Relaxed structures from a DFT study of the bcc Mo(110) / 3.6 C atoms per nm² / bcc Mo(110) junction

They can include metastable forms and reference structures, such as a clean host or a free molecule. Learned potentials proposed many of the starting structures, and made any amorphous part.

The stack (C2Mo80), relaxed in r2SCAN under constraints:
82
Lattice="7.7178 0 0 2.5726 7.2764 0 0 0 34" pbc="T T F"
Mo 3.859 0 6.5
Mo 1.286 0.91 6.5
Mo 6.431 1.819 6.5
Mo 3.859 2.729 6.5
Mo 1.286 3.638 6.5
Mo 6.431 4.548 6.5
Mo 3.859 5.457 6.5
Mo 9.004 6.367 6.5
Mo 0 0 8.728
Mo 5.145 0.91 8.728
Mo 2.573 1.819 8.728
Mo 7.718 2.729 8.728
Mo 5.145 3.638 8.728
Mo 2.573 4.548 8.728
Mo 7.718 5.457 8.728
Mo 5.145 6.367 8.728
Mo 3.865 0.001 10.955
Mo 1.278 0.919 10.957
Mo 6.429 1.821 10.957
Mo 3.859 2.716 10.954
Mo 1.287 3.629 10.957
Mo 6.434 4.544 10.958
Mo 3.858 5.458 10.952
Mo 9.002 6.368 10.956
Mo 5.147 6.405 13.134
Mo 7.701 0.036 13.162
Mo 5.16 0.902 13.219
Mo 2.583 1.805 13.221
Mo 7.725 2.718 13.216
Mo 5.136 3.615 13.176
Mo 2.565 4.529 13.155
Mo 7.731 5.445 13.195
Mo 3.731 5.583 15.235
Mo 6.274 4.644 15.318
Mo 1.37 0.866 15.487
Mo 6.537 1.759 15.524
Mo 3.932 2.704 15.49
Mo 1.301 3.57 15.502
Mo 8.995 6.307 15.457
Mo 6.496 7.256 15.465
C 7.237 3.477 16.631
C 4.566 4.428 16.637
Mo 5.266 6.146 17.744
Mo 5.306 0.649 17.803
Mo 2.808 1.598 17.811
Mo 2.784 4.334 17.766
Mo 7.87 5.201 17.778
Mo 2.715 7.039 17.781
Mo 8.071 2.322 18.033
Mo 5.528 3.261 17.95
Mo 9.219 6.1 20.047
Mo 6.642 7.002 20.049
Mo 1.528 0.593 20.106
Mo 6.655 1.499 20.134
Mo 4.071 2.46 20.073
Mo 1.519 3.376 20.113
Mo 6.666 4.29 20.092
Mo 4.077 5.186 20.053
Mo 5.365 0.628 22.312
Mo 2.8 1.537 22.312
Mo 7.945 2.447 22.316
Mo 5.368 3.361 22.31
Mo 2.798 4.276 22.311
Mo 7.943 5.189 22.314
Mo 5.373 6.084 22.311
Mo 2.806 6.986 22.311
Mo 1.511 0.629 24.539
Mo 6.657 1.538 24.539
Mo 4.084 2.448 24.539
Mo 1.511 3.357 24.539
Mo 6.657 4.267 24.539
Mo 4.084 5.177 24.539
Mo 9.229 6.086 24.539
Mo 6.657 6.996 24.539
Mo 5.37 0.629 26.767
Mo 2.798 1.538 26.767
Mo 7.943 2.448 26.767
Mo 5.37 3.357 26.767
Mo 2.798 4.267 26.767
Mo 7.943 5.177 26.767
Mo 5.37 6.086 26.767
Mo 2.798 6.996 26.767

The stack (C2Mo80), relaxed in r2SCAN under constraints:
82
Lattice="7.7178 0 0 2.5726 7.2764 0 0 0 34" pbc="T T F"
Mo 3.859 0 6.5
Mo 1.286 0.91 6.5
Mo 6.431 1.819 6.5
Mo 3.859 2.729 6.5
Mo 1.286 3.638 6.5
Mo 6.431 4.548 6.5
Mo 3.859 5.457 6.5
Mo 9.004 6.367 6.5
Mo 0 0 8.728
Mo 5.145 0.91 8.728
Mo 2.573 1.819 8.728
Mo 7.718 2.729 8.728
Mo 5.145 3.638 8.728
Mo 2.573 4.548 8.728
Mo 7.718 5.457 8.728
Mo 5.145 6.367 8.728
Mo 1.316 0.915 10.933
Mo 6.397 1.86 10.923
Mo 8.988 6.349 10.931
Mo 3.86 2.734 10.979
Mo 1.297 3.625 10.97
Mo 6.426 4.54 10.978
Mo 3.863 5.449 10.966
Mo 6.431 7.27 10.965
Mo 7.62 0.163 12.969
Mo 5.096 0.899 13.18
Mo 2.594 1.786 13.246
Mo 7.763 2.733 13.224
Mo 7.733 5.416 13.184
Mo 5.182 3.574 13.264
Mo 2.629 4.531 13.253
Mo 5.143 6.299 13.277
C 3.312 6.274 14.352
Mo 9.05 6.417 15.236
Mo 1.353 0.739 15.481
Mo 6.53 1.735 15.502
Mo 3.945 2.521 15.55
Mo 6.545 4.42 15.522
Mo 6.506 7.114 15.529
Mo 1.403 3.518 15.57
Mo 4.001 5.113 15.816
C 2.022 5.259 16.702
Mo 5.296 0.683 17.783
Mo 2.716 1.524 17.825
Mo 7.885 2.472 17.803
Mo 7.906 5.231 17.775
Mo 2.705 7 17.799
Mo 5.38 3.356 17.869
Mo 5.316 6.118 17.866
Mo 2.857 4.094 18.088
Mo 1.462 0.634 20.08
Mo 6.617 1.523 20.067
Mo 4.079 2.395 20.129
Mo 1.44 3.34 20.115
Mo 6.616 4.263 20.085
Mo 4.065 5.185 20.119
Mo 9.183 6.086 20.081
Mo 6.623 6.995 20.067
Mo 5.337 0.61 22.319
Mo 2.756 1.527 22.323
Mo 7.898 2.435 22.325
Mo 5.334 3.345 22.324
Mo 2.758 4.255 22.324
Mo 7.899 5.173 22.323
Mo 5.334 6.084 22.323
Mo 2.755 6.99 22.321
Mo 1.472 0.619 24.55
Mo 6.617 1.528 24.55
Mo 4.044 2.438 24.55
Mo 1.472 3.348 24.55
Mo 6.617 4.257 24.55
Mo 4.044 5.167 24.55
Mo 9.189 6.076 24.55
Mo 6.617 6.986 24.55
Mo 5.33 0.619 26.778
Mo 2.758 1.528 26.778
Mo 7.903 2.438 26.778
Mo 5.33 3.348 26.778
Mo 2.758 4.257 26.778
Mo 7.903 5.167 26.778
Mo 5.33 6.076 26.778
Mo 2.758 6.986 26.778

The stack (C2Mo80), relaxed in r2SCAN under constraints:
82
Lattice="7.7178 0 0 2.5726 7.2764 0 0 0 34" pbc="T T F"
Mo 3.859 0 6.5
Mo 1.286 0.91 6.5
Mo 6.431 1.819 6.5
Mo 3.859 2.729 6.5
Mo 1.286 3.638 6.5
Mo 6.431 4.548 6.5
Mo 3.859 5.457 6.5
Mo 9.004 6.367 6.5
Mo 0 0 8.728
Mo 5.145 0.91 8.728
Mo 2.573 1.819 8.728
Mo 7.718 2.729 8.728
Mo 5.145 3.638 8.728
Mo 2.573 4.548 8.728
Mo 7.718 5.457 8.728
Mo 5.145 6.367 8.728
Mo 1.283 0.907 10.951
Mo 6.431 1.821 10.956
Mo 3.864 2.731 10.951
Mo 8.995 3.649 10.958
Mo 6.439 4.546 10.956
Mo 3.856 5.459 10.957
Mo 9.003 6.36 10.955
Mo 6.435 7.272 10.958
Mo 5.166 0.885 13.158
Mo 2.564 1.833 13.153
Mo 7.708 2.738 13.2
Mo 5.162 3.653 13.184
Mo 2.565 4.558 13.199
Mo 7.715 5.462 13.237
Mo 5.16 6.339 13.159
Mo 10.27 7.267 13.186
Mo 1.371 0.771 15.256
Mo 3.961 2.601 15.253
Mo 3.844 0.015 15.464
Mo 6.467 1.901 15.501
Mo 8.963 3.692 15.535
Mo 6.37 4.627 15.489
Mo 3.768 5.445 15.497
Mo 8.954 6.453 15.489
C 8.309 1.984 16.639
C 3.077 3.74 16.639
Mo 2.423 2.032 17.743
Mo 7.618 0.279 17.782
Mo 5.016 1.097 17.79
Mo 4.919 3.823 17.778
Mo 7.542 5.709 17.815
Mo 5.005 6.547 17.79
Mo 7.425 3.123 18.026
Mo 2.297 4.953 18.023
Mo 3.671 0.262 20.041
Mo 1.103 1.166 20.08
Mo 6.224 2.071 20.095
Mo 3.678 2.986 20.078
Mo 8.822 3.891 20.126
Mo 6.22 4.839 20.12
Mo 3.689 5.733 20.093
Mo 8.799 6.662 20.12
Mo 7.529 0.266 22.321
Mo 4.947 1.179 22.322
Mo 2.39 2.076 22.32
Mo 7.522 2.994 22.327
Mo 4.955 3.904 22.322
Mo 2.385 4.818 22.327
Mo 7.524 5.729 22.32
Mo 4.955 6.642 22.323
Mo 3.667 0.269 24.55
Mo 1.095 1.178 24.55
Mo 6.24 2.088 24.55
Mo 3.667 2.997 24.55
Mo 8.812 3.907 24.55
Mo 6.24 4.816 24.55
Mo 3.667 5.726 24.55
Mo 8.812 6.635 24.55
Mo 7.526 0.269 26.778
Mo 4.954 1.178 26.778
Mo 2.381 2.088 26.778
Mo 7.526 2.997 26.778
Mo 4.954 3.907 26.778
Mo 2.381 4.816 26.778
Mo 7.526 5.726 26.778
Mo 4.954 6.635 26.778

The stack (C2Mo79), relaxed in r2SCAN under constraints:
81
Lattice="7.7178 0 0 2.5726 7.2764 0 0 0 34" pbc="T T F"
Mo 3.859 0 6.5
Mo 1.286 0.91 6.5
Mo 6.431 1.819 6.5
Mo 3.859 2.729 6.5
Mo 1.286 3.638 6.5
Mo 6.431 4.548 6.5
Mo 3.859 5.457 6.5
Mo 9.004 6.367 6.5
Mo 0 0 8.728
Mo 5.145 0.91 8.728
Mo 2.573 1.819 8.728
Mo 7.718 2.729 8.728
Mo 5.145 3.638 8.728
Mo 2.573 4.548 8.728
Mo 7.718 5.457 8.728
Mo 5.145 6.367 8.728
Mo 1.292 0.908 10.956
Mo 6.432 1.819 10.954
Mo 3.858 2.729 10.96
Mo 1.286 3.638 10.957
Mo 6.431 4.545 10.958
Mo 3.856 5.459 10.954
Mo 9.008 6.366 10.954
Mo 6.43 7.273 10.96
Mo 5.143 0.898 13.187
Mo 2.576 1.818 13.184
Mo 7.729 2.719 13.18
Mo 5.138 3.644 13.175
Mo 2.569 4.548 13.195
Mo 7.725 5.45 13.188
Mo 5.147 6.37 13.189
Mo 2.579 7.275 13.19
Mo 6.383 1.86 15.338
Mo 3.848 2.712 15.423
Mo 1.288 3.622 15.431
Mo 6.454 4.542 15.399
Mo 3.91 5.429 15.404
Mo 6.421 7.274 15.409
Mo 1.251 0.868 15.48
Mo 9.048 6.378 15.461
C 7.348 0.577 16.921
Mo 5.233 0.892 17.638
Mo 7.729 2.639 17.635
Mo 5.146 3.629 17.631
Mo 2.587 4.617 17.627
Mo 7.636 5.411 17.628
Mo 5.189 6.359 17.64
C 9.499 6.669 17.646
Mo 2.611 1.796 17.662
Mo 3.905 2.738 19.84
Mo 1.33 3.653 19.84
Mo 9.075 6.4 19.79
Mo 3.907 0.007 19.857
Mo 1.345 0.93 19.884
Mo 6.492 1.85 19.896
Mo 6.483 4.55 19.868
Mo 3.933 5.486 19.856
Mo 0.045 0.008 22.074
Mo 5.193 0.913 22.079
Mo 2.61 1.824 22.068
Mo 7.766 2.747 22.096
Mo 5.179 3.646 22.079
Mo 2.616 4.564 22.071
Mo 7.764 5.468 22.084
Mo 5.197 6.371 22.09
Mo 3.907 0.014 24.306
Mo 1.335 0.924 24.306
Mo 6.48 1.834 24.306
Mo 3.907 2.743 24.306
Mo 1.335 3.653 24.306
Mo 6.48 4.562 24.306
Mo 3.907 5.472 24.306
Mo 9.052 6.381 24.306
Mo 0.048 0.014 26.534
Mo 5.193 0.924 26.534
Mo 2.621 1.834 26.534
Mo 7.766 2.743 26.534
Mo 5.193 3.653 26.534
Mo 2.621 4.562 26.534
Mo 7.766 5.472 26.534
Mo 5.193 6.381 26.534

The stack (C2Mo79), relaxed in r2SCAN under constraints:
81
Lattice="7.7178 0 0 2.5726 7.2764 0 0 0 34" pbc="T T F"
Mo 3.859 0 6.5
Mo 1.286 0.91 6.5
Mo 6.431 1.819 6.5
Mo 3.859 2.729 6.5
Mo 1.286 3.638 6.5
Mo 6.431 4.548 6.5
Mo 3.859 5.457 6.5
Mo 9.004 6.367 6.5
Mo 0 0 8.728
Mo 5.145 0.91 8.728
Mo 2.573 1.819 8.728
Mo 7.718 2.729 8.728
Mo 5.145 3.638 8.728
Mo 2.573 4.548 8.728
Mo 7.718 5.457 8.728
Mo 5.145 6.367 8.728
Mo 3.855 2.725 10.941
Mo 9.002 6.366 10.943
Mo 3.868 0.005 10.969
Mo 1.282 0.915 10.963
Mo 6.433 1.818 10.961
Mo 8.999 3.636 10.953
Mo 6.437 4.545 10.963
Mo 3.865 5.46 10.95
Mo 2.587 4.563 13.139
Mo 5.165 0.919 13.189
Mo 2.559 1.827 13.173
Mo 5.134 3.641 13.153
Mo 7.727 5.44 13.179
Mo 5.16 6.378 13.204
Mo 2.567 7.261 13.162
Mo 7.69 2.712 13.264
Mo 3.88 2.767 15.323
Mo 6.451 7.27 15.336
Mo 1.207 0.99 15.415
Mo 1.471 3.758 15.41
Mo 6.477 4.429 15.433
Mo 3.927 5.494 15.409
Mo 9.039 6.363 15.375
C 7.425 2.516 15.467
Mo 5.893 1.449 16.542
Mo 2.854 1.863 17.601
Mo 7.938 2.882 17.618
Mo 2.699 4.651 17.636
Mo 7.833 5.592 17.615
Mo 5.27 6.448 17.581
Mo 0.17 0.035 17.667
Mo 5.211 3.775 17.709
C 4.822 1.717 18.425
Mo 6.517 1.908 19.709
Mo 4.045 0.17 19.782
Mo 1.445 1.048 19.836
Mo 6.577 4.699 19.845
Mo 9.162 6.472 19.846
Mo 1.411 3.758 19.856
Mo 4.017 5.616 19.883
Mo 3.945 2.962 19.964
Mo 0.135 0.166 22.068
Mo 5.291 1.062 22.062
Mo 2.712 1.958 22.085
Mo 7.856 2.871 22.069
Mo 5.304 3.786 22.085
Mo 2.705 4.718 22.097
Mo 7.858 5.612 22.07
Mo 5.294 6.518 22.075
Mo 4 0.153 24.304
Mo 1.427 1.063 24.304
Mo 6.572 1.972 24.304
Mo 4 2.882 24.304
Mo 1.427 3.791 24.304
Mo 6.572 4.701 24.304
Mo 4 5.61 24.304
Mo 9.145 6.52 24.304
Mo 0.141 0.153 26.532
Mo 5.286 1.063 26.532
Mo 2.713 1.972 26.532
Mo 7.859 2.882 26.532
Mo 5.286 3.791 26.532
Mo 2.713 4.701 26.532
Mo 7.859 5.61 26.532
Mo 5.286 6.52 26.532

The stack (C2Mo79), relaxed in r2SCAN under constraints:
81
Lattice="7.7178 0 0 2.5726 7.2764 0 0 0 34" pbc="T T F"
Mo 3.859 0 6.5
Mo 1.286 0.91 6.5
Mo 6.431 1.819 6.5
Mo 3.859 2.729 6.5
Mo 1.286 3.638 6.5
Mo 6.431 4.548 6.5
Mo 3.859 5.457 6.5
Mo 9.004 6.367 6.5
Mo 0 0 8.728
Mo 5.145 0.91 8.728
Mo 2.573 1.819 8.728
Mo 7.718 2.729 8.728
Mo 5.145 3.638 8.728
Mo 2.573 4.548 8.728
Mo 7.718 5.457 8.728
Mo 5.145 6.367 8.728
Mo 3.856 0.001 10.956
Mo 1.285 0.899 10.957
Mo 6.431 1.81 10.953
Mo 3.86 2.725 10.956
Mo 1.286 3.638 10.956
Mo 6.427 4.551 10.955
Mo 3.861 5.457 10.957
Mo 8.999 6.37 10.957
Mo 5.15 0.903 13.212
Mo 2.568 1.795 13.184
Mo 7.712 2.714 13.158
Mo 5.165 3.628 13.188
Mo 2.581 4.572 13.161
Mo 7.704 5.487 13.168
Mo 5.158 6.363 13.211
Mo 2.581 7.27 13.212
Mo 3.746 2.781 15.348
Mo 8.889 3.747 15.256
Mo 6.409 4.502 15.445
Mo 3.896 5.431 15.44
Mo 1.346 0.886 15.49
Mo 6.434 1.763 15.492
Mo 9.053 6.343 15.482
Mo 6.534 7.228 15.506
C 4.831 1.519 16.732
C 2.029 2.573 16.667
Mo 7.866 2.612 17.718
Mo 5.261 3.4 17.709
Mo 2.613 4.38 17.686
Mo 7.778 5.361 17.71
Mo 5.175 6.138 17.721
Mo 2.679 7.153 17.73
Mo 3.16 1.428 17.825
Mo 6.521 1.641 19.949
Mo 6.534 4.372 19.938
Mo 3.943 5.274 19.947
Mo 9.081 6.216 19.915
Mo 1.361 0.737 19.957
Mo 3.984 2.58 20.019
Mo 1.394 3.457 19.954
Mo 6.505 7.064 20.016
Mo 5.242 0.732 22.186
Mo 2.66 1.645 22.198
Mo 7.797 2.552 22.166
Mo 5.241 3.475 22.191
Mo 2.656 4.384 22.184
Mo 7.821 5.272 22.182
Mo 5.242 6.192 22.177
Mo 2.668 7.098 22.177
Mo 1.378 0.733 24.41
Mo 6.523 1.643 24.41
Mo 3.95 2.552 24.41
Mo 1.378 3.462 24.41
Mo 6.523 4.372 24.41
Mo 3.95 5.281 24.41
Mo 9.095 6.191 24.41
Mo 6.523 7.1 24.41
Mo 5.237 0.733 26.638
Mo 2.664 1.643 26.638
Mo 7.809 2.552 26.638
Mo 5.237 3.462 26.638
Mo 2.664 4.372 26.638
Mo 7.809 5.281 26.638
Mo 5.237 6.191 26.638
Mo 2.664 7.1 26.638

The stack (C2Mo79), relaxed in r2SCAN under constraints:
81
Lattice="7.7178 0 0 2.5726 7.2764 0 0 0 34" pbc="T T F"
Mo 3.859 0 6.5
Mo 1.286 0.91 6.5
Mo 6.431 1.819 6.5
Mo 3.859 2.729 6.5
Mo 1.286 3.638 6.5
Mo 6.431 4.548 6.5
Mo 3.859 5.457 6.5
Mo 9.004 6.367 6.5
Mo 0 0 8.728
Mo 5.145 0.91 8.728
Mo 2.573 1.819 8.728
Mo 7.718 2.729 8.728
Mo 5.145 3.638 8.728
Mo 2.573 4.548 8.728
Mo 7.718 5.457 8.728
Mo 5.145 6.367 8.728
Mo 6.441 1.807 10.943
Mo 3.855 5.462 10.941
Mo 8.989 6.374 10.944
Mo 3.842 0.002 10.976
Mo 1.289 0.909 10.963
Mo 3.855 2.724 10.951
Mo 1.283 3.63 10.96
Mo 6.428 4.546 10.953
Mo 5.172 0.894 13.14
Mo 5.174 3.644 13.125
Mo 2.533 4.58 13.096
Mo 7.713 2.71 13.182
Mo 7.717 5.46 13.197
Mo 5.122 6.346 13.229
Mo 2.587 7.264 13.208
Mo 2.629 1.858 13.276
Mo 3.849 0.05 15.399
Mo 1.155 0.81 15.431
Mo 6.294 1.841 15.415
C 2.972 2.096 15.408
Mo 8.956 3.557 15.432
Mo 3.852 4.147 15.389
Mo 6.479 4.572 15.399
Mo 9.043 6.296 15.426
C 4.266 2.111 16.168
Mo 2.565 1.795 17.613
Mo 7.677 5.416 17.641
Mo 5.087 6.273 17.605
Mo 2.558 7.22 17.635
Mo 5.143 0.808 17.739
Mo 7.675 2.673 17.663
Mo 5.117 3.57 17.676
Mo 2.49 4.54 17.729
Mo 1.256 0.857 19.879
Mo 6.404 1.754 19.9
Mo 3.825 2.668 19.904
Mo 8.968 3.579 19.884
Mo 6.402 4.495 19.895
Mo 3.832 5.402 19.884
Mo 8.973 6.309 19.907
Mo 6.382 7.212 19.875
Mo 5.113 0.85 22.125
Mo 2.538 1.759 22.116
Mo 7.688 2.667 22.124
Mo 5.115 3.581 22.124
Mo 2.543 4.487 22.124
Mo 7.687 5.398 22.115
Mo 5.112 6.309 22.117
Mo 10.26 7.212 22.121
Mo 1.254 0.849 24.349
Mo 6.399 1.758 24.349
Mo 3.827 2.668 24.349
Mo 8.972 3.577 24.349
Mo 6.399 4.487 24.349
Mo 3.827 5.397 24.349
Mo 8.972 6.306 24.349
Mo 6.399 7.216 24.349
Mo 5.113 0.849 26.577
Mo 2.541 1.758 26.577
Mo 7.686 2.668 26.577
Mo 5.113 3.578 26.577
Mo 2.541 4.487 26.577
Mo 7.686 5.397 26.577
Mo 5.113 6.306 26.577
Mo 10.258 7.216 26.577

The stack (C2Mo80), relaxed in r2SCAN under constraints:
82
Lattice="7.7178 0 0 2.5726 7.2764 0 0 0 34" pbc="T T F"
Mo 3.859 0 6.5
Mo 1.286 0.91 6.5
Mo 6.431 1.819 6.5
Mo 3.859 2.729 6.5
Mo 1.286 3.638 6.5
Mo 6.431 4.548 6.5
Mo 3.859 5.457 6.5
Mo 9.004 6.367 6.5
Mo 0 0 8.728
Mo 5.145 0.91 8.728
Mo 2.573 1.819 8.728
Mo 7.718 2.729 8.728
Mo 5.145 3.638 8.728
Mo 2.573 4.548 8.728
Mo 7.718 5.457 8.728
Mo 5.145 6.367 8.728
Mo 1.286 0.91 10.948
Mo 6.431 4.548 10.948
Mo 3.856 -0.001 10.959
Mo 6.434 1.82 10.959
Mo 3.859 2.73 10.954
Mo 9.002 3.636 10.958
Mo 3.861 5.459 10.958
Mo 9.004 6.366 10.954
Mo 0.009 0.008 13.195
Mo 5.145 0.91 13.151
Mo 2.563 1.811 13.195
Mo 7.709 2.723 13.2
Mo 5.156 3.644 13.193
Mo 2.573 4.548 13.169
Mo 7.707 5.451 13.193
Mo 5.154 6.373 13.2
Mo 3.933 2.621 15.316
Mo 8.93 6.474 15.316
Mo 8.987 3.63 15.446
Mo 3.876 5.465 15.446
Mo 1.286 0.909 15.477
Mo 6.453 1.836 15.469
Mo 6.431 4.548 15.474
Mo 6.41 7.259 15.469
C 3.042 3.884 16.688
C 2.104 5.212 16.688
Mo 5.145 0.909 17.749
Mo 2.557 1.862 17.732
Mo 5.108 3.668 17.732
Mo 7.755 5.427 17.732
Mo 2.588 7.233 17.731
Mo 7.703 2.718 17.795
Mo 5.16 6.377 17.795
Mo 2.572 4.547 18.534
Mo 3.878 0.011 20.019
Mo 6.412 1.808 20.019
Mo 6.431 4.548 20.05
Mo 1.286 0.909 20.052
Mo 3.894 2.676 20.097
Mo 8.969 6.419 20.097
Mo 8.87 3.543 20.217
Mo 3.992 5.552 20.217
Mo 7.713 0.006 22.32
Mo 5.145 0.909 22.316
Mo 2.577 1.812 22.32
Mo 5.149 3.631 22.323
Mo 2.572 4.548 22.334
Mo 7.713 5.464 22.323
Mo 7.683 2.705 22.353
Mo 5.18 6.39 22.353
Mo 3.859 0 24.556
Mo 1.286 0.909 24.556
Mo 6.431 1.819 24.556
Mo 3.859 2.728 24.556
Mo 1.286 3.638 24.556
Mo 6.431 4.547 24.556
Mo 3.859 5.457 24.556
Mo 9.004 6.367 24.556
Mo 0 0 26.784
Mo 5.145 0.909 26.784
Mo 2.572 1.819 26.784
Mo 7.717 2.728 26.784
Mo 5.145 3.638 26.784
Mo 2.572 4.547 26.784
Mo 7.717 5.457 26.784
Mo 5.145 6.367 26.784

The stack (C2Mo79), relaxed in r2SCAN under constraints:
81
Lattice="7.7178 0 0 2.5726 7.2764 0 0 0 34" pbc="T T F"
Mo 3.859 0 6.5
Mo 1.286 0.91 6.5
Mo 6.431 1.819 6.5
Mo 3.859 2.729 6.5
Mo 1.286 3.638 6.5
Mo 6.431 4.548 6.5
Mo 3.859 5.457 6.5
Mo 9.004 6.367 6.5
Mo 0 0 8.728
Mo 5.145 0.91 8.728
Mo 2.573 1.819 8.728
Mo 7.718 2.729 8.728
Mo 5.145 3.638 8.728
Mo 2.573 4.548 8.728
Mo 7.718 5.457 8.728
Mo 5.145 6.367 8.728
Mo 3.864 0.012 10.947
Mo 1.288 0.912 10.945
Mo 6.426 4.549 10.94
Mo 6.44 1.831 10.97
Mo 3.865 2.73 10.967
Mo 1.289 3.634 10.956
Mo 3.862 5.454 10.954
Mo 9.015 6.363 10.959
Mo 7.674 5.44 13.132
Mo 0.008 0.013 13.178
Mo 5.148 0.909 13.196
Mo 2.56 1.802 13.187
Mo 7.713 2.73 13.176
Mo 5.157 3.642 13.207
Mo 2.578 4.477 13.239
Mo 5.148 6.386 13.151
Mo 9.083 6.039 15.22
Mo 1.244 0.993 15.409
Mo 6.413 1.836 15.445
Mo 3.771 2.823 15.445
C 2.399 4.308 15.406
Mo 6.448 4.562 15.429
Mo 4.096 5.659 15.424
Mo 3.905 0.078 15.454
C 5.758 0.056 16.515
Mo 2.479 4.606 17.548
Mo 7.616 0.091 17.624
Mo 2.414 1.928 17.672
Mo 7.616 2.84 17.703
Mo 5.094 3.805 17.681
Mo 7.649 5.59 17.67
Mo 5.076 6.5 17.72
Mo 4.93 1.207 17.891
Mo 1.186 1.05 19.93
Mo 6.359 1.978 19.941
Mo 3.727 2.917 19.948
Mo 8.903 3.786 19.902
Mo 6.332 4.696 19.938
Mo 3.745 5.6 19.901
Mo 8.91 6.508 19.913
Mo 3.742 0.14 19.959
Mo 7.618 0.145 22.152
Mo 5.035 1.058 22.161
Mo 2.465 1.973 22.161
Mo 7.616 2.875 22.16
Mo 5.041 3.789 22.153
Mo 2.457 4.701 22.154
Mo 7.619 5.601 22.161
Mo 5.033 6.509 22.163
Mo 3.756 0.15 24.386
Mo 1.184 1.06 24.386
Mo 6.329 1.969 24.386
Mo 3.756 2.879 24.386
Mo 8.901 3.789 24.386
Mo 6.329 4.698 24.386
Mo 3.756 5.608 24.386
Mo 8.901 6.517 24.386
Mo 7.615 0.15 26.614
Mo 5.043 1.06 26.614
Mo 2.47 1.969 26.614
Mo 7.615 2.879 26.614
Mo 5.043 3.789 26.614
Mo 2.47 4.698 26.614
Mo 7.615 5.608 26.614
Mo 5.043 6.517 26.614

The stack (C2Mo79), relaxed in r2SCAN under constraints:
81
Lattice="7.7178 0 0 2.5726 7.2764 0 0 0 34" pbc="T T F"
Mo 3.859 0 6.5
Mo 1.286 0.91 6.5
Mo 6.431 1.819 6.5
Mo 3.859 2.729 6.5
Mo 1.286 3.638 6.5
Mo 6.431 4.548 6.5
Mo 3.859 5.457 6.5
Mo 9.004 6.367 6.5
Mo 0 0 8.728
Mo 5.145 0.91 8.728
Mo 2.573 1.819 8.728
Mo 7.718 2.729 8.728
Mo 5.145 3.638 8.728
Mo 2.573 4.548 8.728
Mo 7.718 5.457 8.728
Mo 5.145 6.367 8.728
Mo 1.293 0.91 10.945
Mo 3.853 0.003 10.953
Mo 6.43 1.825 10.963
Mo 3.851 2.734 10.955
Mo 1.287 3.632 10.958
Mo 6.429 4.543 10.955
Mo 3.862 5.447 10.966
Mo 9.004 6.366 10.956
Mo 5.126 0.95 13.147
Mo 0.022 0.004 13.163
Mo 2.569 1.826 13.219
Mo 7.736 2.711 13.189
Mo 5.149 3.64 13.227
Mo 2.58 4.535 13.199
Mo 7.698 5.435 13.159
Mo 5.146 6.364 13.182
Mo 8.921 6.512 15.206
Mo 1.314 0.861 15.442
Mo 6.474 1.833 15.437
Mo 6.452 4.514 15.415
Mo 6.405 7.238 15.397
Mo 3.892 2.656 15.473
Mo 1.298 3.661 15.519
Mo 3.866 5.397 15.467
C 1.915 5.391 16.618
Mo 2.64 7.148 17.641
Mo 5.186 0.693 17.71
Mo 2.622 1.664 17.714
Mo 7.781 2.611 17.707
Mo 5.267 3.5 17.687
Mo 5.358 6.223 17.723
Mo 2.796 4.267 17.917
C 7.271 6.103 18.619
Mo 6.574 4.504 19.848
Mo 9.001 6.221 19.849
Mo 6.502 1.698 19.926
Mo 1.319 0.787 19.951
Mo 3.994 2.628 20.001
Mo 1.357 3.49 19.982
Mo 3.958 5.376 19.982
Mo 3.833 0.046 20.127
Mo 5.24 0.812 22.207
Mo 2.626 1.744 22.225
Mo 7.781 2.637 22.182
Mo 5.228 3.541 22.191
Mo 2.638 4.46 22.184
Mo 7.781 5.367 22.18
Mo 5.205 6.259 22.213
Mo 2.63 7.18 22.186
Mo 1.352 0.817 24.424
Mo 6.498 1.727 24.424
Mo 3.925 2.636 24.424
Mo 1.352 3.546 24.424
Mo 6.498 4.455 24.424
Mo 3.925 5.365 24.424
Mo 9.07 6.274 24.424
Mo 6.498 7.184 24.424
Mo 5.211 0.817 26.652
Mo 2.639 1.727 26.652
Mo 7.784 2.636 26.652
Mo 5.211 3.546 26.652
Mo 2.639 4.455 26.652
Mo 7.784 5.365 26.652
Mo 5.211 6.274 26.652
Mo 2.639 7.184 26.652

One of the parted halves (C2Mo40), relaxed in r2SCAN with the first 16 atoms held:
42
Lattice="7.7178 0 0 2.5726 7.2764 0 0 0 34" pbc="T T F"
Mo 3.859 0 6.5
Mo 1.286 0.91 6.5
Mo 6.431 1.819 6.5
Mo 3.859 2.729 6.5
Mo 1.286 3.638 6.5
Mo 6.431 4.548 6.5
Mo 3.859 5.457 6.5
Mo 9.004 6.367 6.5
Mo 0 0 8.728
Mo 5.145 0.91 8.728
Mo 2.573 1.819 8.728
Mo 7.718 2.729 8.728
Mo 5.145 3.638 8.728
Mo 2.573 4.548 8.728
Mo 7.718 5.457 8.728
Mo 5.145 6.367 8.728
Mo 3.858 0 10.95
Mo 3.858 2.73 10.938
Mo 9.002 6.369 10.939
Mo 1.29 0.904 10.96
Mo 6.437 1.822 10.964
Mo 9.002 3.635 10.963
Mo 6.432 4.548 10.965
Mo 3.863 5.457 10.95
Mo 5.111 0.89 13.111
Mo 2.606 4.577 13.108
Mo 7.71 0.006 13.215
Mo 2.572 1.829 13.215
Mo 7.721 2.728 13.169
Mo 5.154 3.624 13.239
Mo 7.727 5.444 13.238
Mo 5.147 6.369 13.202
Mo 3.903 2.745 15.318
Mo 8.977 6.331 15.319
Mo 1.191 1.039 15.362
Mo 6.22 1.627 15.36
Mo 1.541 3.774 15.356
Mo 3.953 5.5 15.41
Mo 6.368 7.204 15.409
Mo 6.604 4.309 15.533
C 7.774 2.653 16.167
C 5.577 5.762 16.502
